Relaxed point defects in Co6GeSi (P4/mmm)

Each is one defect in a periodic cell, named by the atoms that it adds and removes. Nearby atoms may have rearranged, and its site needn't be the most stable one. Unless it was free, the lattice is the bulk crystal's, which may come from another functional.

Nb in place of one Co atom (Co47Ge8NbSi8, net moment 70 μB), relaxed in r2SCAN:
64
Lattice="0 7.9013 -5.6324 7.9013 0 -5.6324 0 -7.9013 -5.6324" pbc="T T T"
Ge 7.887 -0.014 -14.081
Co 5.932 1.975 -14.081
Co 1.975 0 -12.652
Co 3.951 1.975 -12.652
Co 5.927 -3.942 -12.638
Co 3.959 -1.975 -12.638
Co 7.893 -1.976 -12.638
Co 5.925 -0.008 -12.638
Co 7.863 1.975 -12.592
Co 5.925 3.959 -12.638
Co 7.893 5.927 -12.638
Co 3.957 -3.945 -11.251
Co 7.895 -3.945 -11.279
Si 5.926 -1.975 -11.265
Co 3.957 -0.006 -11.279
Co 7.895 -0.006 -11.251
Si 5.926 1.975 -11.265
Co 7.895 3.957 -11.251
Co 7.863 -5.926 -9.938
Co 5.925 -3.942 -9.891
Co 3.959 -1.976 -9.891
Co 7.893 -1.975 -9.891
Co 1.975 -0.038 -9.938
Co 5.927 -0.008 -9.891
Co 3.989 1.975 -9.938
Co 5.927 3.959 -9.891
Co 7.893 5.925 -9.891
Ge 3.954 -3.948 -8.449
Ge 7.887 -3.936 -8.449
Co 1.975 -1.969 -8.449
Co 5.926 -1.975 -8.449
Ge 3.965 -0.014 -8.449
Ge 7.898 -0.003 -8.449
Nb 1.975 1.975 -8.449
Co 5.92 1.975 -8.449
Ge 3.965 3.965 -8.449
Ge 7.898 3.954 -8.449
Co 1.975 5.92 -8.449
Co 5.926 5.926 -8.449
Ge 3.954 7.898 -8.449
Co 0 -5.926 -7.019
Co 1.975 -3.951 -7.019
Co 3.959 -1.976 -7.006
Co 1.975 -0.038 -6.959
Co 5.927 -0.008 -7.006
Co 3.989 1.975 -6.959
Co 1.975 3.989 -6.959
Si 1.975 -5.926 -5.659
Co 3.957 -3.945 -5.647
Si 1.975 -1.975 -5.632
Si 5.926 -1.975 -5.632
Co 3.957 -0.006 -5.618
Co 7.895 -0.006 -5.647
Si 1.975 1.975 -5.606
Si 5.926 1.975 -5.632
Si 1.975 5.926 -5.632
Co 1.975 -3.912 -4.305
Co 3.959 -1.975 -4.259
Co 5.925 -0.008 -4.259
Co 1.975 0 -4.245
Co 0 1.975 -4.245
Co 3.951 1.975 -4.245
Co 1.975 3.951 -4.245
Co 1.975 1.975 -2.816

Nb in place of one Ge atom (Co48Ge7NbSi8, net moment 69.6 μB), relaxed in r2SCAN:
64
Lattice="0 7.9013 -5.6324 7.9013 0 -5.6324 0 -7.9013 -5.6324" pbc="T T T"
Ge 7.89 -3.937 -14.08
Co 5.938 -1.965 -14.082
Ge 3.966 -0.014 -14.08
Co 5.942 1.964 -14.08
Co 5.927 -3.95 -12.625
Co 3.953 -1.975 -12.625
Co 1.98 0.009 -12.646
Co 5.882 0.004 -12.597
Co 3.955 1.976 -12.64
Co 5.931 3.952 -12.642
Co 7.899 5.928 -12.647
Co 3.955 -3.948 -11.255
Si 5.937 -1.966 -11.271
Co 3.95 0.003 -11.26
Si 1.984 1.983 -11.251
Si 5.937 1.97 -11.252
Si 5.925 5.923 -11.253
Co 7.9 -5.89 -9.933
Co 5.931 -3.949 -9.884
Co 3.954 -1.973 -9.883
Co 7.898 -1.986 -9.877
Co 2.012 -0.002 -9.933
Co 5.917 -0.005 -9.876
Co 3.959 1.982 -9.9
Co 5.927 3.949 -9.901
Co 1.984 -5.919 -8.445
Ge 3.954 -3.949 -8.447
Co 1.965 -1.961 -8.447
Co 5.926 -1.977 -8.445
Nb 0.003 0.002 -8.433
Ge 3.943 0.018 -8.448
Co 1.971 1.969 -8.449
Co 5.929 1.98 -8.446
Ge 0.02 3.941 -8.448
Ge 3.956 3.954 -8.447
Co 1.982 5.927 -8.446
Co 0.011 -5.923 -7.014
Co 1.978 -3.949 -7.008
Co 0.006 -2.021 -6.965
Co 3.954 -1.972 -7.009
Co 2.026 -0.001 -6.966
Co 5.93 -0.004 -7.015
Co 0.001 2.024 -6.966
Co 3.957 1.981 -6.994
Co 1.983 3.955 -6.994
Co 0.005 -3.953 -5.629
Co 3.955 -3.948 -5.64
Si 1.972 -1.966 -5.62
Co 0.004 0.002 -5.624
Co 3.958 0.003 -5.632
Si 1.972 1.97 -5.642
Si 5.927 1.98 -5.643
Co 0.005 3.957 -5.631
Si 1.982 5.925 -5.642
Co 1.983 -3.944 -4.268
Co 3.951 -1.976 -4.269
Co 5.895 0.006 -4.302
Co 3.954 1.976 -4.253
Co 1.978 3.952 -4.252
Co 0.007 5.894 -4.301
Co 1.993 0.011 -4.245
Co 0.013 1.991 -4.245
Ge 0.004 0.003 -2.831
Co 0.004 0.002 -0.012

Nb in place of one Si atom (Co48Ge8NbSi7, net moment 70 μB), relaxed in r2SCAN:
64
Lattice="0 7.9013 -5.6324 7.9013 0 -5.6324 0 -7.9013 -5.6324" pbc="T T T"
Co 4.03 1.975 -12.662
Co 5.917 -3.942 -12.644
Co 3.96 -1.984 -12.644
Co 7.892 -1.966 -12.644
Co 5.935 -0.009 -12.644
Co 5.935 3.96 -12.644
Co 7.892 5.917 -12.644
Co 7.878 -3.927 -11.265
Si 5.926 -1.975 -11.265
Co 3.974 -0.024 -11.265
Si 5.951 1.975 -11.265
Co 7.822 -5.926 -9.868
Co 5.917 -3.942 -9.885
Co 3.96 -1.984 -9.885
Co 7.892 -1.966 -9.885
Co 1.975 -0.079 -9.868
Co 5.935 -0.009 -9.885
Co 4.03 1.975 -9.868
Co 5.935 3.96 -9.885
Co 7.892 5.917 -9.885
Co 1.975 1.975 -8.473
Ge 3.942 -7.892 -8.447
Co 1.975 -5.926 -8.424
Co 5.926 -5.926 -8.449
Ge 0.009 -3.96 -8.447
Ge 3.942 -3.96 -8.447
Co 1.975 -1.975 -8.449
Co 5.926 -1.975 -8.449
Ge 0.009 0.009 -8.45
Ge 3.942 0.009 -8.45
Co 5.926 1.975 -8.449
Ge 0.009 3.942 -8.45
Ge 3.942 3.942 -8.45
Co 5.926 5.926 -8.449
Co 1.975 -3.871 -7.03
Co 3.96 -1.966 -7.012
Co 1.975 0.002 -7.001
Co 5.917 -0.009 -7.012
Co 0.002 1.975 -7.001
Co 3.949 1.975 -7.001
Co 7.822 1.975 -7.03
Co 1.975 3.949 -7.001
Co 1.975 7.822 -7.03
Nb 1.975 -5.926 -5.632
Co 3.974 -3.927 -5.632
Si 1.975 -1.95 -5.632
Si 5.926 -1.975 -5.632
Co -0.001 -0.001 -5.632
Co 3.951 -0.001 -5.632
Co 7.878 -0.024 -5.632
Si 1.975 1.975 -5.632
Si 5.901 1.975 -5.632
Co -0.001 3.951 -5.632
Co 3.951 3.951 -5.632
Si 1.975 5.901 -5.632
Co 3.96 -1.966 -4.253
Co 1.975 0.002 -4.264
Co 5.917 -0.009 -4.253
Co 0.002 1.975 -4.264
Co 3.949 1.975 -4.264
Co 1.975 3.949 -4.264
Co 1.975 -3.871 -4.235
Co 1.975 -1.975 -2.816
Ge 0.009 0.009 -2.815

Ir in place of one Co atom (Co47Ge8IrSi8, net moment 70.8 μB), relaxed in r2SCAN:
64
Lattice="0 7.9013 -5.6324 7.9013 0 -5.6324 0 -7.9013 -5.6324" pbc="T T T"
Ge 3.972 0.015 -14.083
Ge 7.89 -0.032 -14.05
Co 5.851 1.978 -14.012
Co 7.899 -5.924 -12.641
Co 5.921 -3.95 -12.65
Co 3.951 -1.971 -12.64
Co 1.988 -0.006 -12.647
Co 5.926 -0.017 -12.615
Co 3.934 1.978 -12.617
Co 5.925 3.972 -12.615
Co 3.954 -3.941 -11.263
Co 7.892 -3.865 -11.328
Si 1.983 -1.969 -11.258
Si 5.927 -1.977 -11.257
Co 3.949 -0.004 -11.254
Si 5.934 1.978 -11.292
Co 3.948 3.959 -11.253
Si 5.927 5.932 -11.256
Co 5.934 -3.944 -9.903
Co 3.949 -1.975 -9.886
Co 1.97 -0.001 -9.888
Co 5.931 0.007 -9.888
Co 3.971 1.977 -9.894
Co 5.93 3.947 -9.888
Ge 3.971 -3.962 -8.45
Co 1.986 -1.973 -8.451
Co 5.927 -1.973 -8.452
Ge 3.949 0.001 -8.452
Co 5.935 1.977 -8.452
Ge 3.949 3.953 -8.452
Co 1.987 5.928 -8.45
Co 5.926 5.929 -8.453
Co 1.974 -5.924 -8.448
Ge 7.889 -3.913 -8.416
Co 2.065 1.977 -8.379
Co 1.988 -3.941 -7.014
Co 0.01 -1.96 -7.014
Co 3.951 -1.976 -7.007
Co 1.982 -0.014 -6.997
Co 5.922 0.004 -7.017
Co 0.013 1.978 -7.008
Co 3.977 1.977 -6.996
Co 1.981 3.969 -6.998
Co 0.01 5.916 -7.014
Si 2.011 -5.924 -5.656
Co 7.892 -0.08 -5.695
Si 1.983 -1.977 -5.626
Co 0.009 0.008 -5.628
Co 3.955 -0.006 -5.63
Si 1.977 1.977 -5.636
Si 5.902 1.977 -5.63
Co 0.008 3.947 -5.627
Ir 0.017 -5.923 -4.26
Co 1.969 -3.945 -4.256
Co 0.01 -1.961 -4.253
Co 3.948 -1.972 -4.254
Co 1.983 -0.001 -4.255
Co 5.934 -0.003 -4.271
Co 0 1.978 -4.262
Co 3.938 1.977 -4.274
Co 1.983 3.956 -4.255
Co 0.01 5.917 -4.253
Ge 0.006 0.009 -2.817
Ge 0.006 3.946 -2.817

Ir in place of one Ge atom (Co48Ge7IrSi8, net moment 72.9 μB), relaxed in r2SCAN:
64
Lattice="0 7.9013 -5.6324 7.9013 0 -5.6324 0 -7.9013 -5.6324" pbc="T T T"
Co 6.001 -1.903 -14.079
Co 5.966 1.94 -14.079
Co 5.929 -3.912 -12.641
Co 3.991 -1.975 -12.642
Co 1.981 0.001 -12.64
Co 5.901 0.015 -12.585
Co 3.976 1.976 -12.64
Co 7.892 2.006 -12.586
Co 5.932 3.931 -12.64
Co 3.954 -3.948 -11.258
Co 0.003 0.003 -11.253
Co 3.956 0.001 -11.263
Si 5.92 -1.981 -11.213
Si 5.916 1.992 -11.2
Co 7.892 -5.896 -9.94
Co 5.932 -3.971 -9.886
Co 3.934 -1.972 -9.885
Co 2.01 -0.007 -9.948
Co 5.929 0.004 -9.886
Co 3.919 1.979 -9.885
Co 5.929 3.989 -9.886
Co 1.99 -5.915 -8.447
Ge 3.951 -3.945 -8.447
Co 5.921 -1.984 -8.447
Co 1.93 -1.925 -8.447
Ir 0.011 -0.008 -8.447
Ge 3.972 0.008 -8.447
Co 1.91 1.908 -8.447
Co 5.913 1.995 -8.447
Ge 7.9 3.935 -8.447
Ge 3.956 3.952 -8.447
Co 1.997 5.911 -8.447
Co 0.003 -5.923 -7.008
Co 1.978 -3.928 -7.009
Co 3.934 -1.972 -7.009
Co 5.929 0.004 -7.008
Co 3.919 1.979 -7.009
Co 1.982 3.916 -7.009
Co 0.005 5.927 -7.008
Co 0.013 -2.005 -6.944
Co 2.01 -0.007 -6.946
Si 1.987 -5.914 -5.679
Si 5.92 -1.981 -5.681
Si 5.916 1.992 -5.694
Si 1.994 5.914 -5.699
Co 0.006 -3.951 -5.63
Co 3.954 -3.948 -5.636
Si 1.994 -1.987 -5.562
Co 0.003 0.003 -5.641
Co 3.956 0.001 -5.631
Si 1.987 1.987 -5.583
Co 0.006 3.95 -5.632
Co 1.981 -3.985 -4.252
Co 0.005 -1.974 -4.254
Co 3.991 -1.975 -4.253
Co 1.981 0.001 -4.255
Co 5.9 0.015 -4.31
Co 0.003 1.979 -4.254
Co 3.976 1.976 -4.255
Co 1.978 3.973 -4.253
Co 0.013 5.897 -4.318
Ge 0.007 -3.931 -2.815
Ge 0.005 0.002 -2.815
Ge 3.937 -0.001 -2.815

Ir in place of one Si atom (Co48Ge8IrSi7, net moment 73.9 μB), relaxed in r2SCAN:
64
Lattice="0 7.9013 -5.6324 7.9013 0 -5.6324 0 -7.9013 -5.6324" pbc="T T T"
Ge 7.871 -0.03 -14.063
Co 4.017 1.975 -12.683
Co 5.928 -3.953 -12.621
Co 3.949 -1.973 -12.621
Co 5.924 0.002 -12.621
Co 5.924 3.949 -12.621
Si 5.926 -1.975 -11.265
Co 3.931 0.02 -11.265
Si 5.967 1.975 -11.265
Co 5.928 -3.953 -9.908
Co 3.949 -1.973 -9.908
Co 5.924 0.002 -9.908
Co 5.924 3.949 -9.908
Co 7.835 -5.926 -9.846
Co 1.975 -0.066 -9.846
Co 4.017 1.975 -9.846
Ge 3.981 -3.921 -8.467
Ge 7.871 -0.03 -8.467
Co 1.975 1.975 -8.483
Ge 7.871 3.981 -8.467
Ge 3.981 7.871 -8.467
Co 1.975 -5.926 -8.414
Co 5.926 -5.926 -8.449
Ge 7.871 -3.921 -8.431
Co 1.975 -1.975 -8.449
Co 5.926 -1.975 -8.449
Ge 3.981 -0.03 -8.431
Co 5.926 1.975 -8.449
Ge 3.981 3.981 -8.431
Co 5.926 5.926 -8.449
Co 1.975 -3.885 -7.051
Co 7.835 1.975 -7.051
Co 1.975 7.835 -7.051
Co 0.002 -1.977 -6.989
Co 3.949 -1.977 -6.989
Co 1.975 0.015 -7.016
Co 5.928 0.002 -6.989
Co 0.015 1.975 -7.016
Co 3.936 1.975 -7.016
Co 1.975 3.936 -7.016
Co 0.002 5.928 -6.989
Co 0.02 -7.881 -5.632
Ir 1.975 -5.926 -5.632
Co 0.02 -3.971 -5.632
Co 3.931 -3.971 -5.632
Si 5.926 -1.975 -5.632
Si 1.975 -1.935 -5.632
Co 0.008 0.008 -5.632
Co 3.943 0.008 -5.632
Si 1.975 1.975 -5.632
Si 5.885 1.975 -5.632
Co 0.008 3.943 -5.632
Co 3.943 3.943 -5.632
Si 1.975 5.885 -5.632
Co 0.002 -1.977 -4.276
Co 3.949 -1.977 -4.276
Co 5.928 0.002 -4.276
Co 0.002 5.928 -4.276
Co 1.975 -3.885 -4.214
Co 1.975 0.015 -4.248
Co 0.015 1.975 -4.248
Co 3.936 1.975 -4.248
Co 1.975 3.936 -4.248
Co 1.975 -1.975 -2.816

Mn in place of one Co atom (Co47Ge8MnSi8, net moment 74.1 μB), relaxed in r2SCAN:
64
Lattice="0 7.9013 -5.6324 7.9013 0 -5.6324 0 -7.9013 -5.6324" pbc="T T T"
Co 5.93 -1.973 -14.079
Ge 3.955 0.002 -14.08
Co 5.929 -3.951 -12.638
Co 3.952 -1.975 -12.638
Co 1.979 0 -12.638
Co 5.931 0.005 -12.639
Co 3.956 1.977 -12.638
Co 7.882 1.978 -12.623
Co 5.931 3.95 -12.639
Si 5.93 -5.924 -11.263
Co 3.959 -3.944 -11.257
Co 7.9 -3.944 -11.27
Si 1.979 -1.973 -11.263
Si 5.93 -1.973 -11.264
Co 3.959 -0.002 -11.27
Si 1.979 1.977 -11.261
Si 5.93 1.978 -11.264
Co 7.9 3.958 -11.257
Si 5.93 5.928 -11.263
Co 7.883 -5.924 -9.903
Co 5.932 -3.951 -9.888
Co 3.952 -1.971 -9.888
Co 1.979 -0.021 -9.903
Co 5.929 0.005 -9.888
Co 3.978 1.978 -9.904
Co 5.928 3.95 -9.888
Co 1.979 -5.924 -8.448
Co 5.921 -5.924 -8.448
Ge 0.004 -3.949 -8.447
Ge 3.955 -3.948 -8.447
Co 1.979 -1.982 -8.447
Co 5.93 -1.973 -8.447
Ge 0.006 0.004 -8.447
Ge 3.953 0.004 -8.447
Mn 1.979 1.978 -8.447
Co 5.938 1.977 -8.447
Ge 0.006 3.951 -8.447
Ge 3.953 3.951 -8.447
Co 0.002 -5.924 -7.005
Co 1.979 -3.947 -7.006
Co 0.007 -1.972 -7.007
Co 3.952 -1.972 -7.006
Co 1.979 -0.021 -6.991
Co 5.929 0.005 -7.006
Co 3.978 1.977 -6.99
Co 1.979 3.976 -6.99
Co 0.007 5.927 -7.006
Co 3.959 -3.944 -5.638
Si 1.979 -1.973 -5.631
Co -0.001 -0.002 -5.625
Co 3.959 -0.002 -5.625
Si 1.979 1.977 -5.633
Co 1.979 -3.925 -4.272
Co 0.007 -1.974 -4.256
Co 3.952 -1.975 -4.256
Co 1.979 0 -4.257
Co 5.932 0.005 -4.255
Co 0.001 1.977 -4.257
Co 3.957 1.977 -4.257
Co 1.979 3.955 -4.257
Co 0.007 5.93 -4.255
Co 1.979 -1.965 -2.815
Ge 0.004 0.003 -2.815
Co -0.001 -0.002 -0.005

Mn in place of one Ge atom (Co48Ge7MnSi8, net moment 75.5 μB), relaxed in r2SCAN:
64
Lattice="0 7.9013 -5.6324 7.9013 0 -5.6324 0 -7.9013 -5.6324" pbc="T T T"
Co 5.96 -1.943 -14.08
Co 5.953 1.955 -14.08
Co 5.929 -3.927 -12.636
Co 3.976 -1.974 -12.636
Co 1.974 0 -12.627
Co 5.908 0.004 -12.63
Co 3.964 1.977 -12.637
Co 5.93 3.944 -12.637
Co 3.955 -3.948 -11.26
Co 3.955 0.003 -11.263
Si 5.93 -1.973 -11.239
Co 0.004 0.002 -11.223
Si 5.929 1.978 -11.237
Co 5.93 -3.958 -9.889
Co 3.945 -1.973 -9.889
Co 2.002 -0.002 -9.899
Co 5.935 0.004 -9.9
Co 3.934 1.979 -9.891
Co 5.929 3.974 -9.89
Co 1.98 -5.923 -8.447
Ge 3.955 -3.949 -8.447
Co 5.929 -1.974 -8.447
Co 1.957 -1.95 -8.447
Mn 0.006 0.005 -8.447
Ge 3.981 0.004 -8.447
Co 1.945 1.943 -8.447
Co 5.921 1.987 -8.447
Ge 3.953 3.951 -8.447
Co 1.989 5.919 -8.447
Co 0.002 -5.929 -6.995
Co 1.979 -3.939 -7.005
Co 0.006 -1.995 -6.998
Co 3.945 -1.973 -7.005
Co 2.002 -0.002 -6.995
Co 5.935 0.004 -6.995
Co -0.001 2 -6.995
Co 3.934 1.979 -7.003
Co 1.98 3.933 -7.003
Co 0.006 5.933 -6.995
Si 1.98 -5.923 -5.654
Si 5.93 -1.973 -5.655
Co 0.004 0.002 -5.671
Si 5.929 1.978 -5.658
Si 1.98 5.927 -5.657
Co 0.005 -3.948 -5.631
Co 3.955 -3.948 -5.635
Si 1.98 -1.974 -5.605
Co 3.955 0.003 -5.631
Si 1.979 1.978 -5.608
Co 0.005 3.953 -5.631
Co -0.001 -5.901 -4.267
Co 1.98 -3.968 -4.259
Co 0.006 -1.968 -4.267
Co 3.976 -1.974 -4.258
Co 1.974 0 -4.267
Co 5.908 0.004 -4.264
Co 0.002 1.973 -4.267
Co 3.964 1.977 -4.257
Co 1.979 3.962 -4.257
Co 0.006 5.907 -4.264
Ge 0.006 -3.922 -2.815
Ge 0.004 0.002 -2.815
Ge 3.927 0.002 -2.815
Ge 0.003 3.925 -2.815

Mn in place of one Si atom (Co48Ge8MnSi7, net moment 75.7 μB), relaxed in r2SCAN:
64
Lattice="0 7.9013 -5.6324 7.9013 0 -5.6324 0 -7.9013 -5.6324" pbc="T T T"
Co 5.929 -1.973 -14.08
Ge 3.959 -0.001 -14.085
Co 5.93 1.978 -14.08
Co 3.995 1.978 -12.664
Co 5.928 -3.941 -12.635
Co 3.962 -1.975 -12.635
Co 7.897 -1.97 -12.635
Co 5.933 -0.006 -12.635
Co 5.932 3.961 -12.635
Co 7.897 5.925 -12.635
Co 3.954 -3.949 -11.263
Si 5.93 -1.973 -11.263
Co 0.011 0.01 -11.263
Co 3.946 0.011 -11.263
Mn 1.98 1.977 -11.263
Si 5.942 1.977 -11.263
Co 3.945 3.944 -11.263
Si 5.93 5.928 -11.263
Co 7.866 -5.924 -9.864
Co 5.927 -3.941 -9.892
Co 3.962 -1.976 -9.892
Co 7.897 -1.97 -9.892
Co 1.979 -0.037 -9.863
Co 5.933 -0.006 -9.892
Co 3.994 1.978 -9.863
Co 5.933 3.961 -9.892
Co 7.897 5.925 -9.892
Ge 0 -3.944 -8.452
Ge 3.959 -3.945 -8.452
Co 1.979 1.977 -8.466
Co 1.979 -5.924 -8.428
Co 1.979 -1.973 -8.447
Co 5.929 -1.973 -8.447
Ge -0.001 -0.003 -8.443
Ge 3.959 -0.001 -8.442
Co 5.93 1.978 -8.447
Ge 3.959 3.957 -8.442
Co 1.979 5.928 -8.447
Co 1.979 -3.909 -7.031
Co 3.962 -1.971 -7.003
Co 1.979 0.009 -7.002
Co 5.927 -0.006 -7.003
Co 0.011 1.977 -7.003
Co 3.948 1.978 -7.002
Co 7.867 1.977 -7.031
Co 1.979 3.946 -7.002
Co 1.979 7.865 -7.031
Co 0.013 -3.957 -5.631
Si 1.979 -1.961 -5.631
Co 0.004 0.003 -5.631
Co 3.953 0.002 -5.631
Si 1.98 1.978 -5.631
Si 5.917 1.977 -5.631
Co 0.004 3.952 -5.631
Si 1.979 5.916 -5.631
Co 3.962 -1.97 -4.259
Co 1.979 0.01 -4.259
Co 5.927 -0.006 -4.259
Co 0.011 1.977 -4.259
Co 3.947 1.978 -4.26
Co 1.979 3.946 -4.26
Co 1.98 -3.909 -4.23
Ge 0 -3.944 -2.81
Ge -0.001 -0.002 -2.82

Os in place of one Co atom (Co47Ge8OsSi8, net moment 70.1 μB), relaxed in r2SCAN:
64
Lattice="0 7.9013 -5.6324 7.9013 0 -5.6324 0 -7.9013 -5.6324" pbc="T T T"
Ge 3.97 0.016 -14.081
Ge 7.889 -0.029 -14.053
Co 5.855 1.978 -14.023
Co 5.923 -3.95 -12.648
Co 3.95 -1.97 -12.64
Co 1.987 -0.006 -12.646
Co 5.924 -0.011 -12.617
Co 3.933 1.978 -12.615
Co 5.923 3.967 -12.617
Co 3.953 -3.941 -11.264
Co 7.897 -3.878 -11.318
Si 1.982 -1.97 -11.261
Si 5.928 -1.976 -11.26
Co 3.951 -0.004 -11.254
Si 5.933 1.978 -11.287
Co 3.95 3.958 -11.254
Si 5.929 5.931 -11.26
Co 5.927 -3.937 -9.902
Co 3.95 -1.975 -9.886
Co 1.976 -0.009 -9.888
Co 5.931 0.008 -9.888
Co 3.968 1.977 -9.891
Co 5.93 3.948 -9.889
Co 1.978 -5.924 -8.45
Co 1.986 -1.975 -8.45
Co 5.926 -1.972 -8.45
Co 5.935 1.978 -8.454
Ge 3.951 3.953 -8.45
Co 1.986 5.929 -8.451
Co 5.926 5.928 -8.45
Ge 0.005 -3.951 -8.449
Ge 3.969 -3.962 -8.449
Ge 7.889 -3.917 -8.42
Ge 3.951 0.002 -8.45
Co 2.056 1.976 -8.385
Co 0 -5.924 -7.018
Co 1.986 -3.94 -7.013
Co 0.01 -1.958 -7.016
Co 3.95 -1.976 -7.007
Co 1.982 -0.012 -6.999
Co 5.924 0.004 -7.016
Co 0.009 1.978 -7.002
Co 3.979 1.978 -6.995
Co 1.982 3.967 -6.999
Co 0.01 5.913 -7.017
Si 2.001 -5.925 -5.65
Co 7.897 -0.068 -5.686
Si 1.981 -1.976 -5.628
Co 0.008 0.008 -5.627
Co 3.954 -0.006 -5.632
Si 1.978 1.977 -5.638
Si 5.911 1.977 -5.628
Co 0.008 3.947 -5.628
Co 1.976 -3.939 -4.256
Co 0.009 -1.963 -4.257
Co 3.95 -1.972 -4.254
Co 1.983 -0.001 -4.256
Co 5.927 -0.009 -4.27
Co 0.001 1.978 -4.262
Co 3.94 1.978 -4.272
Co 1.982 3.956 -4.256
Co 0.01 5.918 -4.257
Os 0.015 -5.924 -4.248
Ge 0.007 0.006 -2.817

Os in place of one Ge atom (Co48Ge7OsSi8, net moment 73 μB), relaxed in r2SCAN:
64
Lattice="0 7.9013 -5.6324 7.9013 0 -5.6324 0 -7.9013 -5.6324" pbc="T T T"
Co 5.985 -1.921 -14.079
Co 5.947 1.961 -14.08
Co 5.93 -3.924 -12.637
Co 3.981 -1.975 -12.638
Co 1.98 0.002 -12.633
Co 5.906 0.019 -12.607
Co 3.966 1.977 -12.639
Co 7.889 2.001 -12.607
Co 5.93 3.941 -12.639
Co 3.955 -3.949 -11.262
Co 0.003 0.003 -11.252
Co 3.957 0.002 -11.266
Co 3.955 3.952 -11.265
Si 5.925 -1.976 -11.236
Si 5.92 1.988 -11.218
Co 7.889 -5.9 -9.919
Co 5.93 -3.96 -9.888
Co 3.944 -1.972 -9.891
Co 2.007 -0.009 -9.929
Co 5.929 0.003 -9.893
Co 3.93 1.977 -9.889
Co 5.93 3.978 -9.889
Co 1.983 -5.919 -8.447
Ge 3.948 -3.942 -8.447
Co 5.925 -1.977 -8.447
Co 1.954 -1.948 -8.447
Os 0.013 -0.007 -8.447
Ge 3.97 0.004 -8.447
Co 1.927 1.923 -8.447
Co 5.918 1.989 -8.447
Ge 3.955 3.952 -8.447
Co 1.99 5.917 -8.447
Co 0.003 -5.922 -7.001
Co 1.978 -3.938 -7.003
Co 0.015 -2.001 -6.965
Co 3.944 -1.972 -7.003
Co 2.007 -0.009 -6.966
Co 5.928 0.003 -7.001
Co 3.93 1.977 -7.005
Co 1.981 3.927 -7.006
Co 0.004 5.927 -7
Si 1.982 -5.919 -5.658
Si 5.925 -1.976 -5.658
Si 5.92 1.988 -5.676
Si 1.99 5.918 -5.675
Co 0.005 -3.951 -5.628
Si 1.99 -1.984 -5.586
Co 0.003 0.003 -5.642
Co 3.957 0.002 -5.628
Si 1.982 1.983 -5.604
Co 0.005 3.95 -5.634
Co 1.981 -3.975 -4.256
Co 0.004 -1.974 -4.261
Co 3.981 -1.975 -4.256
Co 1.98 0.002 -4.261
Co 5.906 0.019 -4.287
Co 0.003 1.979 -4.261
Co 3.966 1.977 -4.256
Co 1.978 3.963 -4.259
Co 0.015 5.901 -4.296
Ge 0.009 -3.929 -2.815
Ge 0.004 0.002 -2.815
Ge 3.935 -0.003 -2.815
Ge 0.002 3.937 -2.815

Os in place of one Si atom (Co48Ge8OsSi7, net moment 74.3 μB), relaxed in r2SCAN:
64
Lattice="0 7.9013 -5.6324 7.9013 0 -5.6324 0 -7.9013 -5.6324" pbc="T T T"
Co 5.93 -1.973 -14.08
Co 4.003 1.978 -12.662
Co 5.929 -3.939 -12.635
Co 3.964 -1.974 -12.635
Co 7.896 -1.972 -12.635
Co 5.931 -0.007 -12.635
Co 5.931 3.962 -12.635
Co 7.896 5.927 -12.635
Co 3.954 -3.949 -11.262
Si 5.93 -1.973 -11.262
Co 0.004 0.003 -11.262
Co 3.954 0.003 -11.262
Si 5.967 1.977 -11.268
Co 3.955 3.953 -11.262
Si 5.931 5.929 -11.262
Os 1.978 1.977 -11.233
Co 7.827 -5.924 -9.866
Co 5.928 -3.941 -9.891
Co 3.962 -1.974 -9.891
Co 7.897 -1.972 -9.891
Co 1.979 -0.075 -9.866
Co 5.931 -0.006 -9.891
Co 4.031 1.978 -9.867
Co 5.931 3.961 -9.891
Co 7.898 5.927 -9.891
Ge 3.963 -3.94 -8.458
Ge 7.897 -0.007 -8.458
Co 1.979 1.978 -8.509
Ge 7.897 3.961 -8.458
Ge 3.963 7.895 -8.458
Co 1.979 -5.924 -8.42
Co 5.92 -5.924 -8.443
Co 1.979 -1.983 -8.443
Co 5.93 -1.973 -8.448
Ge 0.003 0.001 -8.435
Ge 3.956 0.001 -8.435
Co 5.939 1.978 -8.443
Ge 0.003 3.954 -8.435
Ge 3.956 3.954 -8.434
Co 1.98 -3.9 -7.03
Co 3.964 -1.972 -7.003
Co 1.979 0.007 -7.004
Co 5.928 -0.007 -7.003
Co 0.009 1.978 -7.004
Co 3.949 1.977 -7.003
Co 7.856 1.977 -7.03
Co 1.979 3.948 -7.003
Co 1.979 7.855 -7.03
Si 1.979 1.977 -5.656
Co 0.005 -3.949 -5.63
Si 1.979 -1.936 -5.635
Co 0.004 0.003 -5.63
Co 3.954 0.002 -5.63
Si 5.893 1.978 -5.635
Co 0.004 3.953 -5.63
Si 1.979 5.892 -5.635
Co 3.963 -1.972 -4.259
Co 1.979 0.018 -4.255
Co 5.928 -0.005 -4.259
Co 0.019 1.978 -4.255
Co 3.939 1.977 -4.255
Co 1.979 3.937 -4.255
Co 1.98 -3.871 -4.234
Co 1.979 -1.964 -2.811
